Relaxed point defects in Bi4Ti3O12 (Pc)

Each is one defect in a periodic cell, named by the atoms that it adds and removes. Nearby atoms may have rearranged, and its site needn't be the most stable one. Unless it was free, the lattice is the bulk crystal's, which may come from another functional.

O in place of one Bi atom (Bi31O97Ti24, charge +1), loosely relaxed in r2SCAN:
152
Lattice="-1.7951 0 10.7789 -0.8976 -10.8207 5.3895 15.8954 0 5.407" pbc="T T T"
O 3.31 -0.078 2.167
Bi 1.739 -4.056 3.062
O 1.31 -1.715 3.466
Ti 3.697 -1.34 3.628
O 5.408 -1.115 3.905
Bi 9.021 -1.577 4.157
O -0.613 -5.649 4.68
O -0.578 -0.219 4.668
O 2.997 -5.302 4.855
O 3.215 -2.494 5.201
O 7.507 -2.784 5.43
O 7.526 -0.04 5.386
Bi 1.374 -6.763 5.737
Bi 1.294 -1.399 5.745
O 6.995 -6.707 6.056
O 0.851 -9.048 6.173
O 0.848 -3.728 6.156
Ti 3.271 -9.453 6.333
Ti 3.328 -4.044 6.344
O 12.051 -2.534 6.369
Bi 6.072 -1.371 6.419
O 11.477 -5.131 6.705
O 5.013 -4.102 6.725
O 15.248 -2.524 6.911
Bi 8.598 -3.888 6.999
O -1 -10.585 7.379
O -1.067 -5.175 7.371
O 9.524 -1.739 7.438
O 9.513 -7.131 7.511
O 2.516 -5.473 7.578
O 2.383 -0.078 7.553
Ti 11.244 -6.743 7.694
Ti 11.263 -1.336 7.691
Bi 13.291 -4.052 7.753
O 2.795 -8.287 7.894
O 2.743 -2.854 7.887
O 7.08 -2.684 8.098
O 7.042 -0.057 8.071
O 7.118 -8.25 8.196
O 7.275 -5.303 8.243
O 13.394 -6.356 8.26
Ti 15.38 -1.338 8.328
O 13.41 -0.932 8.263
Bi 0.854 -9.421 8.435
Bi 0.852 -4.033 8.411
O 0.399 -7.096 8.831
O 0.422 -1.732 8.873
Ti 2.853 -6.736 9.029
Ti 2.772 -1.316 9.014
Bi 5.651 -9.549 9.141
O 11.615 -8.286 9.087
Bi 5.659 -4.244 9.08
O 11.625 -2.864 9.067
O 4.485 -0.949 9.28
O 4.54 -6.472 9.416
O 11.037 -5.672 9.395
O 11.039 -0.288 9.406
Bi 8.154 -6.861 9.501
O 14.766 -8.284 9.618
O 14.802 -2.862 9.616
Bi 8.13 -1.407 9.571
O 9.08 -9.218 10.147
O -1.491 -5.643 10.063
O 9.09 -3.639 10.112
O -1.431 -0.207 10.069
O 1.987 -10.72 10.255
O 2.01 -5.305 10.258
Ti 10.813 -9.513 10.386
Bi 12.871 -6.77 10.446
Ti 10.809 -4.057 10.37
Bi 12.862 -1.363 10.465
O 2.324 -7.923 10.578
O 2.362 -2.5 10.605
O 6.585 -8.132 10.827
O 6.626 -2.592 10.774
O 6.625 -5.379 10.861
O 12.97 -9.908 10.983
Ti 14.917 -9.478 11.026
O 12.945 -4.445 10.957
Ti 14.899 -4.086 11.008
Bi 0.393 -6.774 11.121
Bi 0.379 -1.364 11.139
O -0.039 -9.09 11.541
O -0.03 -3.709 11.558
Ti 2.312 -9.462 11.712
Ti 2.315 -4.047 11.714
O 11.185 -7.959 11.772
O 11.17 -2.528 11.772
Bi 5.167 -1.186 11.815
Bi 5.221 -6.71 11.89
O 10.597 -10.545 12.113
O 4.019 -9.736 12.11
O 10.593 -5.129 12.082
Bi 7.696 -9.435 12.183
O 4.024 -4.337 12.158
Bi 7.685 -3.911 12.195
O 14.295 -7.955 12.317
O 14.352 -2.533 12.312
O -1.902 -10.6 12.756
O 8.668 -7.134 12.848
O -1.93 -5.178 12.763
O 8.61 -1.653 12.813
O 1.488 -5.502 12.924
Ti 10.442 -6.722 13.047
Ti 10.339 -1.331 13.075
Bi 12.424 -9.455 13.167
Bi 12.426 -4.005 13.153
O 1.841 -8.306 13.273
O 1.856 -2.908 13.294
O 6.226 -8.175 13.523
O 6.255 -5.445 13.534
O 6.105 -2.75 13.457
O 6.212 -0.063 13.48
Ti 14.454 -6.733 13.714
O 12.478 -6.337 13.661
Ti 14.475 -1.327 13.716
O 12.529 -0.942 13.667
Bi -0.069 -9.414 13.844
O -0.502 -7.09 14.263
Bi 4.666 -9.606 14.391
Ti 1.971 -6.734 14.392
O 3.68 -6.447 14.373
Bi 4.652 -4.239 14.362
O 10.751 -8.301 14.469
O 10.704 -2.882 14.453
Bi 7.541 -6.923 14.756
O 10.118 -5.731 14.793
O 10.172 -0.295 14.793
O 13.877 -8.286 14.997
O 13.907 -2.873 15.007
O 8.193 -9.072 15.457
O 8.174 -3.751 15.457
O 1.05 -10.71 15.64
Ti 9.902 -9.495 15.769
Ti 9.884 -4.091 15.759
Bi 11.95 -1.395 15.847
Bi 11.956 -6.791 15.87
O 1.457 -7.93 15.952
O 5.708 -10.637 16.193
O 5.689 -7.848 16.239
O 5.75 -5.621 16.253
O 12.059 -4.465 16.346
O 12.061 -9.878 16.361
Ti 14.017 -9.496 16.416
Ti 14.013 -4.082 16.412
O 10.255 -7.945 17.157
O 3.147 -9.836 17.445
O 9.694 -10.534 17.485
O 13.453 -7.948 17.704
Bi 6.758 -9.405 17.797
Bi 11.493 -9.447 18.55
Ti 13.562 -6.739 19.108

O in place of one Bi atom (Bi31O97Ti24, charge -1), loosely relaxed in r2SCAN:
152
Lattice="-1.7951 0 10.7789 -0.8976 -10.8207 5.3895 15.8954 0 5.407" pbc="T T T"
O 3.306 -0.08 2.173
Bi 1.739 -4.05 3.053
O 1.318 -1.716 3.467
Ti 3.691 -1.343 3.63
O 5.397 -1.106 3.922
Bi 8.993 -1.57 4.152
O -0.584 -5.641 4.682
O -0.562 -0.208 4.666
O 3.016 -5.308 4.857
O 3.203 -2.496 5.2
O 7.494 -2.805 5.434
O 7.524 -0.036 5.397
Bi 1.372 -6.766 5.728
Bi 1.282 -1.388 5.738
O 6.888 -6.713 5.991
O 0.872 -9.058 6.169
O 0.876 -3.735 6.154
Ti 3.264 -9.453 6.33
Ti 3.326 -4.035 6.343
O 12.02 -2.548 6.362
Bi 6.071 -1.364 6.444
O 11.501 -5.14 6.693
O 5.013 -4.065 6.707
O 15.267 -2.534 6.922
Bi 8.546 -4.003 6.998
O -0.983 -10.597 7.37
O -1.05 -5.175 7.371
O 9.514 -7.102 7.502
O 9.507 -1.678 7.469
O 2.511 -5.47 7.574
O 2.386 -0.083 7.558
Ti 11.244 -6.745 7.695
Bi 13.288 -4.043 7.741
Ti 11.24 -1.342 7.687
O 2.793 -8.287 7.89
O 2.74 -2.86 7.893
O 7.069 -2.693 8.102
O 7.036 -0.049 8.089
O 7.107 -8.257 8.219
O 13.407 -6.351 8.264
O 7.23 -5.311 8.255
Ti 15.38 -1.339 8.322
O 13.425 -0.955 8.268
Bi 0.845 -9.421 8.428
Bi 0.848 -4.034 8.415
O 0.428 -7.078 8.83
O 0.428 -1.724 8.877
Ti 2.841 -6.738 9.027
Ti 2.777 -1.323 9.02
Bi 5.637 -9.569 9.142
O 11.612 -8.276 9.085
Bi 5.632 -4.227 9.093
O 11.616 -2.858 9.067
O 4.483 -0.966 9.3
O 4.518 -6.457 9.422
O 11.066 -5.664 9.395
O 11.07 -0.276 9.408
Bi 8.121 -6.86 9.521
Bi 8.131 -1.419 9.545
O 14.799 -8.273 9.622
O 14.833 -2.865 9.624
O -1.466 -5.619 10.058
O 9.089 -3.651 10.119
O -1.422 -0.195 10.061
O 9.078 -9.199 10.171
O 1.974 -10.725 10.257
O 1.989 -5.306 10.255
Ti 10.804 -9.496 10.389
Bi 12.866 -6.765 10.447
Ti 10.801 -4.05 10.375
Bi 12.861 -1.357 10.451
O 2.313 -7.925 10.577
O 2.352 -2.5 10.611
O 6.58 -8.123 10.833
O 6.618 -2.605 10.789
O 6.609 -5.374 10.861
O 12.983 -9.89 10.975
Ti 14.921 -9.473 11.023
O 12.964 -4.44 10.961
Ti 14.918 -4.08 11.013
Bi 0.382 -6.773 11.112
Bi 0.379 -1.366 11.138
O -0.027 -9.104 11.55
O -0.028 -3.704 11.563
Ti 2.32 -9.465 11.712
Ti 2.334 -4.056 11.72
O 11.183 -7.958 11.77
O 11.166 -2.533 11.773
Bi 5.164 -1.197 11.828
Bi 5.174 -6.687 11.881
O 10.63 -10.55 12.107
O 4.02 -9.737 12.089
O 10.616 -5.136 12.085
O 4.027 -4.37 12.119
Bi 7.69 -9.423 12.197
Bi 7.66 -3.92 12.222
O 14.348 -7.95 12.323
O 14.387 -2.535 12.32
O -1.895 -10.604 12.755
O 8.652 -7.13 12.824
O -1.923 -5.181 12.761
O 8.608 -1.667 12.834
O 1.484 -5.505 12.923
Ti 10.402 -6.744 13.045
Bi 12.421 -4.021 13.147
Ti 10.335 -1.336 13.071
Bi 12.417 -9.467 13.16
O 1.84 -8.309 13.274
O 1.86 -2.908 13.297
O 6.213 -8.177 13.511
O 6.246 -5.465 13.51
O 6.1 -2.782 13.48
O 6.194 -0.079 13.491
Ti 14.468 -6.739 13.712
O 12.499 -6.351 13.66
Ti 14.479 -1.331 13.717
O 12.535 -0.945 13.668
Bi -0.069 -9.42 13.836
O -0.482 -7.08 14.257
O 3.684 -6.474 14.312
Bi 4.681 -9.573 14.446
Ti 1.973 -6.741 14.376
O 10.727 -8.285 14.47
Bi 4.68 -4.293 14.474
O 10.702 -2.871 14.455
Bi 7.468 -6.912 14.789
O 10.149 -5.715 14.784
O 10.182 -0.28 14.787
O 13.929 -8.261 15.022
O 13.922 -2.858 15.019
O 8.159 -3.791 15.43
O 8.178 -9.106 15.477
O 1.05 -10.716 15.643
Ti 9.871 -4.081 15.746
Ti 9.897 -9.483 15.766
Bi 11.945 -6.782 15.846
Bi 11.94 -1.38 15.84
O 1.456 -7.94 15.941
O 5.694 -10.644 16.198
O 5.746 -7.885 16.205
O 5.788 -5.565 16.215
O 12.066 -4.459 16.346
O 12.076 -9.869 16.36
Ti 14.029 -9.481 16.413
Ti 14.016 -4.07 16.412
O 10.25 -7.951 17.159
O 3.137 -9.845 17.445
O 9.712 -10.541 17.484
Bi 6.743 -9.305 17.73
O 13.478 -7.952 17.719
Bi 11.495 -9.453 18.54
Ti 13.57 -6.74 19.109

O in place of one Bi atom (Bi31O97Ti24, charge -3), loosely relaxed in r2SCAN:
152
Lattice="-1.7951 0 10.7789 -0.8976 -10.8207 5.3895 15.8954 0 5.407" pbc="T T T"
O 0.082 -0.205 1.642
O 3.335 -0.169 2.197
O 7.915 -0.058 2.73
Ti -0.458 -1.361 2.966
Bi 1.649 -4.144 3.061
O 1.403 -1.733 3.52
Ti 3.642 -1.388 3.657
O 5.369 -1.011 4.021
Bi 8.948 -1.464 4.153
O -0.431 -5.214 4.254
O -0.74 -7.882 4.697
O 2.883 -5.261 4.881
O 3.275 -2.445 5.348
O 3.3 -7.854 5.365
O 7.471 -5.358 5.404
O 7.461 -2.657 5.41
Ti -0.904 -9.409 5.645
Bi 1.263 -6.807 5.807
Bi 1.193 -1.394 5.77
O 0.946 -3.678 6.195
O 1.018 -9.098 6.274
Ti 3.192 -4.052 6.345
Ti 3.193 -9.482 6.353
Bi 5.952 -6.626 6.373
O 12.035 -2.626 6.423
Bi 5.967 -1.23 6.405
O 4.924 -4.4 6.7
Bi 8.501 -3.953 6.841
O -0.794 -5.566 7.035
O -0.775 -0.193 7.049
O 9.409 -7.037 7.259
O 15.335 -2.965 7.374
O 9.493 -1.656 7.42
O 2.424 -5.572 7.57
O 2.397 -0.17 7.57
Ti 11.099 -6.761 7.727
Bi 13.245 -3.997 7.73
Ti 11.21 -1.342 7.688
O 2.827 -2.975 8.028
O 2.857 -8.382 8.058
O 6.977 -8.173 8.095
O 7.015 -5.462 8.103
O 7.025 -2.771 8.113
O 7.018 -0.066 8.108
Ti -1.381 -6.789 8.3
O 13.501 -1.009 8.292
Bi 0.748 -4.069 8.422
Ti -1.371 -1.372 8.355
Bi 0.788 -9.461 8.495
O 13.283 -6.909 8.465
O 11.234 -8.362 8.866
O 0.53 -7.159 8.879
O 0.531 -1.754 8.921
Ti 2.743 -1.376 9.046
Bi 5.499 -9.617 9.081
Ti 2.745 -6.78 9.069
O 10.841 -5.515 9.132
Bi 5.518 -4.184 9.083
O 11.577 -2.776 9.122
O 11.121 -0.2 9.326
O 4.47 -6.383 9.393
O 4.476 -1.013 9.373
Bi 8.006 -6.883 9.544
Bi 8.066 -1.476 9.547
O -1.281 -10.642 9.739
O -1.233 -5.244 9.73
O 14.914 -2.468 10.074
O 8.956 -9.222 10.171
O 9.044 -3.672 10.211
O 1.974 -10.665 10.271
Ti 10.717 -9.398 10.308
O 1.957 -5.239 10.267
Ti 10.783 -4.134 10.323
Bi 12.799 -1.347 10.466
O 2.432 -7.867 10.728
O 2.425 -2.428 10.734
O 6.564 -10.777 10.81
O 6.533 -8.061 10.795
O 6.592 -5.361 10.789
O 6.563 -2.645 10.798
O 13.083 -9.81 10.918
Ti -1.825 -9.444 11.042
O 12.997 -4.283 10.967
Ti -1.784 -4.064 11.046
Ti 14.87 -4.109 11.026
Bi 0.284 -6.725 11.173
Bi 0.28 -1.327 11.154
O 0.08 -9.073 11.607
O 0.108 -3.592 11.615
Ti 2.293 -9.46 11.732
O 11.059 -8.072 11.747
Ti 2.303 -4.015 11.733
Bi 5.07 -6.618 11.792
O 11.142 -2.563 11.836
Bi 5.082 -1.222 11.786
O 10.715 -10.666 12.003
O 10.629 -5.185 11.988
O 4.017 -9.855 12.099
O 4.034 -4.4 12.076
Bi 7.608 -9.347 12.22
Bi 7.661 -3.914 12.204
O -1.398 -5.544 12.45
O 8.581 -7.065 12.727
O 14.528 -8.399 12.771
O 14.471 -2.944 12.77
O 8.586 -1.671 12.811
Ti 10.311 -6.805 12.953
O 1.531 -5.571 12.954
Bi 12.333 -9.449 13.052
Bi 12.32 -4.114 13.097
Ti 10.311 -1.349 13.07
O 1.966 -8.387 13.429
O 1.988 -2.973 13.434
O 6.089 -8.168 13.482
O 6.118 -5.466 13.496
O 6.113 -2.753 13.492
O 12.624 -6.464 13.6
O 12.623 -0.988 13.714
Bi -0.159 -9.498 13.834
Ti -2.239 -6.828 13.842
O -0.321 -7.13 14.303
O 10.624 -8.242 14.417
Ti 1.851 -6.795 14.422
Bi 4.614 -9.618 14.461
Bi 4.627 -4.173 14.452
O 10.681 -2.808 14.5
O 10.223 -5.597 14.635
O 10.224 -0.232 14.736
O 3.574 -6.409 14.789
Bi 7.124 -6.879 14.927
O -2.097 -10.638 15.143
O 8.115 -9.17 15.504
O 14.047 -7.86 15.462
O 8.143 -3.765 15.518
O 14.087 -2.445 15.485
O 1.09 -10.653 15.65
Ti 9.84 -9.449 15.743
Ti 9.865 -4.081 15.741
Bi 11.831 -6.745 15.791
Bi 11.898 -1.304 15.832
O 5.674 -10.763 16.198
O 5.637 -8.058 16.17
O 12.209 -4.382 16.326
O 12.16 -9.774 16.385
O 10.232 -8 17.104
O 9.841 -5.253 17.341
O 9.763 -10.604 17.409
O 3.127 -9.835 17.495
Bi 6.704 -9.319 17.616
O 13.649 -8.4 18.203
O 12.184 -6.192 18.19
Bi 11.364 -9.368 18.559

O in place of one Bi atom (Bi31O97Ti24, charge -5), loosely relaxed in r2SCAN:
152
Lattice="-1.7951 0 10.7789 -0.8976 -10.8207 5.3895 15.8954 0 5.407" pbc="T T T"
O 0.116 -0.191 1.655
O 3.337 -0.165 2.177
Ti -0.464 -1.397 2.94
Bi 1.683 -4.091 3.027
O 1.444 -1.747 3.518
Ti 3.636 -1.376 3.659
O 5.362 -1.036 4.033
O -0.492 -5.202 4.218
Bi 8.945 -1.49 4.158
O 2.892 -5.247 4.878
O 3.29 -2.446 5.346
O 3.32 -7.842 5.378
O 7.482 -5.389 5.391
O 7.466 -2.681 5.401
Ti -0.911 -9.355 5.618
Bi 1.179 -1.375 5.743
Bi 1.317 -6.78 5.785
O 1.006 -9.053 6.236
O 0.951 -3.681 6.201
Bi 5.941 -6.658 6.32
Ti 3.207 -4.041 6.346
Ti 3.213 -9.49 6.359
O 12.032 -2.657 6.407
Bi 5.987 -1.249 6.393
O 4.933 -4.389 6.69
Bi 8.511 -4.011 6.888
O -0.816 -5.549 7.037
O -0.735 -0.206 7.043
O 9.362 -7.206 7.344
O 15.445 -2.97 7.365
O 9.539 -1.71 7.466
O 2.441 -5.589 7.556
O 2.424 -0.183 7.56
Ti 11.276 -1.407 7.669
Ti 11.057 -6.634 7.87
Bi 13.263 -4.326 7.865
O 2.879 -8.384 8.04
O 6.928 -8.225 8.029
O 2.826 -2.99 8.034
O 6.988 -5.476 8.052
O 7.075 -2.803 8.139
O 7.039 -0.068 8.069
O 13.53 -1.031 8.267
Bi 0.767 -4.071 8.445
Ti -1.365 -1.349 8.37
Bi 0.73 -9.468 8.454
O 9.8 -5.341 8.846
O 11.354 -8.248 8.938
O 0.557 -7.171 8.884
O 0.532 -1.772 8.938
Ti 2.745 -1.366 9.036
Bi 5.524 -9.617 9.103
Ti 2.764 -6.802 9.056
Bi 5.546 -4.198 9.109
O 11.63 -2.868 9.108
O 12.017 -5.601 9.225
O 4.482 -1.034 9.348
Bi 8.068 -6.872 9.396
O 4.489 -6.388 9.381
O 11.153 -0.267 9.364
Bi 8.155 -1.508 9.557
O -1.227 -10.633 9.735
O -1.193 -5.242 9.723
O 15.024 -7.88 9.991
O 9.02 -9.241 10.143
Ti 10.822 -4.354 10.145
O 14.989 -2.442 10.082
O 1.976 -10.667 10.246
O 1.984 -5.241 10.245
Ti 10.772 -9.368 10.329
O 9.122 -3.485 10.356
Bi 12.788 -1.471 10.479
O 2.449 -7.864 10.722
O 2.429 -2.436 10.729
O 6.588 -10.813 10.794
O 6.481 -8.141 10.805
O 6.626 -5.352 10.775
O 6.599 -2.64 10.803
O 13.094 -9.812 10.953
Ti -1.811 -9.447 11.042
Ti -1.797 -4.061 11.047
O 13.057 -4.12 11.005
Ti 14.937 -4.099 11.036
Bi 0.303 -6.755 11.12
Bi 0.302 -1.319 11.158
O 0.137 -9.084 11.587
O 0.126 -3.633 11.591
Ti 2.3 -9.476 11.719
Ti 2.318 -4.025 11.719
O 11.08 -8.092 11.796
Bi 5.12 -6.635 11.777
Bi 5.113 -1.253 11.797
O 10.679 -5.232 11.888
O 11.219 -2.494 11.927
O 10.746 -10.684 12.023
O 4.022 -9.887 12.058
O 4.048 -4.382 12.066
Bi 7.774 -3.893 12.148
Bi 7.592 -9.366 12.21
O -1.475 -5.576 12.441
O -2.104 -8.456 12.802
O 14.552 -8.394 12.776
O 8.614 -7.059 12.771
O 14.473 -2.918 12.806
O 8.623 -1.671 12.833
O 1.554 -5.572 12.942
Ti 10.344 -6.804 12.998
Bi 12.342 -9.466 13.094
Bi 12.326 -4.093 13.077
Ti 10.345 -1.317 13.114
O 2.006 -8.388 13.415
O 1.967 -2.975 13.425
O 6.117 -8.174 13.484
O 6.129 -5.5 13.504
O 6.14 -2.766 13.483
O 6.115 -0.093 13.516
O 12.631 -6.505 13.614
Ti -2.228 -6.806 13.743
Ti 14.481 -6.767 13.719
Bi -0.169 -9.471 13.814
O 12.649 -0.893 13.76
O -0.267 -7.147 14.32
O 10.623 -8.27 14.43
Ti 1.854 -6.801 14.389
Bi 4.668 -4.179 14.447
Bi 4.645 -9.653 14.462
O 10.732 -2.785 14.528
O 10.283 -5.59 14.638
O 3.575 -6.417 14.794
O 10.265 -0.196 14.764
Bi 7.137 -6.876 14.93
O -2.053 -10.626 15.163
O 8.12 -9.233 15.486
O 14.086 -7.852 15.483
O 8.189 -3.771 15.458
O 14.043 -2.456 15.483
O 1.091 -10.67 15.657
Ti 9.85 -9.468 15.738
Ti 9.895 -4.044 15.761
Bi 11.797 -6.757 15.937
Bi 11.907 -1.292 15.89
O 5.647 -8.08 16.145
O 5.654 -10.779 16.179
O 12.237 -4.483 16.346
O 12.186 -9.741 16.411
O 10.157 -8.006 17.101
O 9.819 -5.278 17.346
O 9.79 -10.577 17.449
O 3.134 -9.852 17.462
Bi 6.72 -9.328 17.607
O 12 -6.556 18.412
Bi 11.361 -9.324 18.526

O in place of one Bi atom (Bi31O97Ti24, charge -4, atomic moments summing to 0.9 μB), loosely relaxed in r2SCAN:
152
Lattice="-1.7951 0 10.7789 -0.8976 -10.8207 5.3895 15.8954 0 5.407" pbc="T T T"
O 0.123 -0.192 1.659
O 3.324 -0.168 2.178
Ti -0.458 -1.4 2.939
Bi 1.677 -4.103 3.039
O 1.438 -1.763 3.523
Ti 3.635 -1.38 3.66
O 5.362 -1.019 4.02
Bi 8.945 -1.48 4.149
O -0.462 -5.211 4.237
O 2.892 -5.245 4.877
O 3.297 -2.446 5.348
O 3.315 -7.842 5.376
O 7.492 -5.38 5.392
O 7.476 -2.672 5.405
Ti -0.911 -9.359 5.616
Bi 1.299 -6.776 5.77
Bi 1.184 -1.38 5.75
O 1.002 -9.054 6.233
O 0.95 -3.684 6.197
Bi 5.96 -6.646 6.331
Ti 3.21 -4.044 6.347
Ti 3.204 -9.481 6.357
O 12.039 -2.663 6.414
Bi 5.987 -1.243 6.388
O 4.938 -4.399 6.696
Bi 8.525 -3.984 6.86
O -0.824 -5.548 7.04
O -0.746 -0.202 7.044
O 9.434 -7.191 7.296
O 15.419 -2.968 7.361
O 9.538 -1.696 7.45
O 2.439 -5.587 7.558
O 2.42 -0.18 7.561
Ti 11.125 -6.78 7.745
Ti 11.271 -1.394 7.67
Bi 13.216 -4.276 7.815
O 2.87 -8.388 8.044
O 2.825 -2.986 8.031
O 6.97 -8.211 8.05
O 7.029 -5.476 8.068
O 7.076 -2.796 8.131
O 7.03 -0.065 8.069
O 13.533 -1.014 8.277
Bi 0.773 -4.079 8.44
Ti -1.348 -1.36 8.366
Bi 0.737 -9.472 8.455
O 11.389 -8.29 8.925
O 0.546 -7.165 8.885
O 9.933 -5.289 8.935
O 0.532 -1.774 8.932
Ti 2.739 -1.364 9.034
Bi 5.524 -9.62 9.083
Ti 2.763 -6.799 9.055
Bi 5.562 -4.198 9.091
O 11.633 -2.833 9.118
O 11.89 -5.614 9.222
O 11.154 -0.247 9.346
O 4.49 -6.397 9.382
O 4.475 -1.023 9.356
Bi 8.049 -6.896 9.465
Bi 8.124 -1.489 9.554
O -1.222 -10.643 9.741
O -1.207 -5.244 9.727
O 15.024 -7.887 9.991
O 9.034 -9.211 10.14
O 14.967 -2.451 10.078
O 1.97 -10.667 10.248
O 1.982 -5.242 10.248
Ti 10.788 -9.381 10.329
Ti 10.822 -4.239 10.259
O 9.111 -3.47 10.382
Bi 12.816 -1.432 10.47
O 2.438 -7.862 10.724
O 2.428 -2.437 10.73
O 6.583 -10.796 10.791
O 6.529 -8.106 10.792
O 6.637 -5.362 10.775
O 6.59 -2.644 10.802
O 13.093 -9.826 10.948
Ti -1.798 -9.447 11.039
O 13.037 -4.179 10.995
Ti -1.794 -4.059 11.048
Ti 14.927 -4.104 11.03
Bi 0.306 -6.747 11.129
Bi 0.301 -1.316 11.16
O 0.13 -9.078 11.595
O 0.116 -3.637 11.597
Ti 2.294 -9.474 11.72
Ti 2.315 -4.024 11.721
O 11.09 -8.088 11.794
Bi 5.12 -6.631 11.773
Bi 5.1 -1.253 11.783
O 10.67 -5.214 11.944
O 11.21 -2.533 11.891
O 10.748 -10.683 12.01
O 4.021 -9.877 12.063
O 4.046 -4.396 12.073
Bi 7.601 -9.368 12.215
Bi 7.741 -3.891 12.179
O -1.512 -5.583 12.438
O 14.538 -8.39 12.766
O 8.619 -7.074 12.77
O 14.47 -2.918 12.784
O 8.623 -1.671 12.828
O 1.55 -5.576 12.943
Ti 10.35 -6.811 13
Bi 12.353 -9.465 13.088
Bi 12.351 -4.1 13.098
Ti 10.349 -1.339 13.097
O 2.003 -8.389 13.421
O 1.967 -2.977 13.427
O 6.117 -8.18 13.474
O 6.124 -5.499 13.499
O 6.13 -2.761 13.483
O 6.117 -0.084 13.5
O 12.627 -6.488 13.646
Ti -2.268 -6.793 13.741
Ti 14.499 -6.773 13.718
O 12.646 -0.909 13.74
Bi -0.174 -9.455 13.824
O -0.275 -7.147 14.317
Bi 4.631 -9.641 14.448
O 10.642 -8.261 14.448
Ti 1.854 -6.801 14.396
Bi 4.659 -4.185 14.449
O 10.731 -2.798 14.515
O 10.275 -5.608 14.658
O 3.577 -6.412 14.8
O 10.261 -0.213 14.754
Bi 7.14 -6.883 14.919
O -2.066 -10.633 15.157
O 8.131 -9.232 15.482
O 14.08 -7.863 15.469
O 8.18 -3.762 15.459
O 14.037 -2.464 15.469
O 1.085 -10.667 15.659
Ti 9.858 -9.477 15.736
Ti 9.89 -4.057 15.747
Bi 11.832 -6.752 15.906
Bi 11.904 -1.302 15.882
O 5.653 -8.078 16.148
O 5.653 -10.779 16.174
O 12.188 -9.758 16.405
O 12.223 -4.475 16.352
O 10.171 -8.006 17.117
O 9.806 -5.267 17.338
O 9.803 -10.594 17.436
O 3.128 -9.846 17.477
Bi 6.708 -9.352 17.598
O 13.757 -8.443 18.196
Bi 11.416 -9.399 18.534
O 11.929 -6.535 18.498
